Relaxed structures from a DFT study of an interstitial O2 molecule in amorphous In-Ga-Zn oxide (In:Ga:Zn = 4:1:1)

They can include metastable forms and reference structures, such as a clean host or a free molecule. Learned potentials proposed many of the starting structures, and made any amorphous part.

A periodic cell (Ga12In48O104Zn12, charge -2), relaxed in HSE06:
176
Lattice="13.1745 0 0 0 13.1745 0 0 0 13.1745" pbc="T T T"
O 7.056 9.444 0.116
In 7.981 0.028 0.213
In 10.312 3.862 0.205
Zn 3.632 8.689 0.337
In 5.657 11.023 0.341
Ga 2.913 0.187 0.482
Ga 10.903 7.27 0.469
O 1.219 12.695 0.462
O 7.72 6.474 0.577
O 12.711 7.259 0.701
O 1.36 3.498 0.81
O 4.894 7.141 0.847
Ga 6.61 7.897 0.899
Ga 10.737 10.708 0.907
O 6.188 1.824 1.188
In 0.513 5.46 1.192
O 12.658 10.367 1.151
O 2.138 9.702 1.31
O 8.94 1.436 1.44
O 3.426 1.681 1.407
Zn 12.964 2.558 1.361
O 4.074 12.223 1.39
O 3.832 4.731 1.585
O 11.31 12.418 1.559
O 11.965 4.341 1.773
O 7.011 12.173 1.791
O 9.209 4.233 1.947
O 4.815 9.728 1.864
O 10.1 7.25 2.118
In 0.448 8.648 2.104
Zn 5.469 0.296 2.186
In 7.61 2.901 2.186
Ga 2.874 3.221 2.19
In 0.095 12.368 2.173
O 1.562 6.769 2.348
O 9.74 10.19 2.404
Ga 3.258 10.822 2.402
In 10.498 0.793 2.575
In 5.155 5.93 2.615
In 8.4 6.184 2.581
O 12.694 1.22 2.725
O 6.798 7.688 2.761
Zn 8.358 11.447 3.033
O 6.815 4.859 3.204
O 1.851 12.009 3.188
Ga 10.31 8.689 3.29
O 1.505 3.285 3.492
In 10.785 4.239 3.531
O 12.104 8.611 3.519
In 5.596 9.215 3.74
O 4.164 3.236 3.842
O 4.24 7.432 3.781
Ga 2.347 7.115 3.921
O 10.258 2.288 3.993
O 4.928 0.375 4.072
O 9.565 12.746 4.09
O 7.19 2.315 4.159
O 1.552 8.732 4.202
O 3.987 10.765 4.206
O 7.027 10.723 4.319
O 9.377 5.494 4.429
Ga 5.398 2.127 4.603
In 13.161 2.116 4.574
O 9.237 8.341 4.708
In 2.789 12.887 4.826
O 12.341 4.003 4.903
O 2.74 5.837 5.129
In 2.634 3.793 5.152
In 8.848 1.364 5.263
Zn 12.736 8.631 5.33
Zn 2.512 9.938 5.337
In 7.69 4.665 5.365
In 5.852 12.119 5.479
O 12.639 0.36 5.571
O 1.883 1.455 5.69
O 6.077 8.401 5.72
In 10.921 12.153 5.694
In 4.669 6.755 5.755
In 8.028 9.56 5.873
O 12.033 10.45 5.896
O 5.842 5.155 6.111
Zn 9.773 7.034 6.141
O 1.727 11.589 6.214
O 7.285 0.284 6.315
Zn 12.209 5.217 6.342
O 5.221 2.34 6.426
O 11.745 7.151 6.372
O 8.369 3.051 6.541
O 4.177 12.941 6.504
O 9.327 11.034 6.654
O 10.028 0.541 6.775
O 0.98 8.661 6.921
O 3.718 9.802 6.931
O 8.489 5.78 7.101
O 6.547 10.831 7.059
Ga 0.504 0.591 7.153
O 2.738 3.687 7.164
O 3.63 7.172 7.42
In 3.495 1.787 7.469
O 9.041 8.467 7.472
In 0.209 10.575 7.476
In 6.861 2.033 7.642
O 0.575 5.497 7.574
In 5.559 9.124 7.742
In 3.178 11.716 7.817
O 12.747 2.017 7.973
O 11.281 4.706 8.024
Zn 6.198 5.388 8.014
In 8.084 12.249 7.96
Ga 2.611 8.628 8.055
In 12.919 7.374 8.211
O 12.762 12.438 8.2
O 2.051 0.454 8.292
In 9.3 4.237 8.25
In 2.605 5.479 8.299
In 10.105 10.049 8.419
In 10.961 0.964 8.547
O 6.419 7.328 8.551
O 12.098 9.398 8.762
In 13.045 3.888 8.851
O 1.974 10.28 8.873
O 6.894 3.716 8.956
O 10.039 12.176 9.044
O 7.082 0.573 9.128
O 9.518 2.39 9.181
O 4.523 5.347 9.217
O 1.755 7.369 9.2
In 8.457 7.441 9.162
O 7.96 10.506 9.274
O 4.161 1.865 9.474
O 4.379 8.983 9.495
O 4.111 12.169 9.688
O 1.641 4.38 9.866
O 9.204 5.64 9.968
Zn 12.976 12.235 10.128
O 9.882 8.795 10.202
In 5.117 3.673 10.314
O 12.425 6.973 10.337
In 2.484 0.631 10.392
In 5.225 7.201 10.36
O 11.692 0.591 10.537
In 5.554 0.257 10.601
In 3.231 10.452 10.583
O 8.163 10.983 10.62
In 8.179 2.279 10.743
Zn 11.09 5.553 10.694
O 12.072 3.784 10.764
In 11.862 8.997 10.943
O 1.559 11.947 10.987
O 7.449 7.673 11.067
In 10.077 12.252 11.134
In 1.383 7.169 11.202
O 0.969 1.831 11.303
Ga 12.279 2.061 11.431
O 6.178 2.17 11.373
O 11.954 11.1 11.398
O 5.839 5.451 11.552
O 0.747 9.082 11.64
O 8.996 0.712 11.737
O 3.528 7.361 11.727
In 1.735 3.674 11.813
In 7.972 5.702 11.842
In 8.599 9.369 11.889
O 3.814 3.646 12.048
O 3.734 0.659 12.068
O 8.619 3.745 12.167
O 6.33 12.519 12.278
O 4.036 10.226 12.391
O 1.631 5.656 12.555
O 10.422 5.845 12.58
In 0.728 10.871 12.667
In 4.012 5.609 12.817
O 10.544 8.932 12.873
O 9.396 11.382 12.949
Zn 4.848 2.197 13.013
O 11.633 2.273 13.128
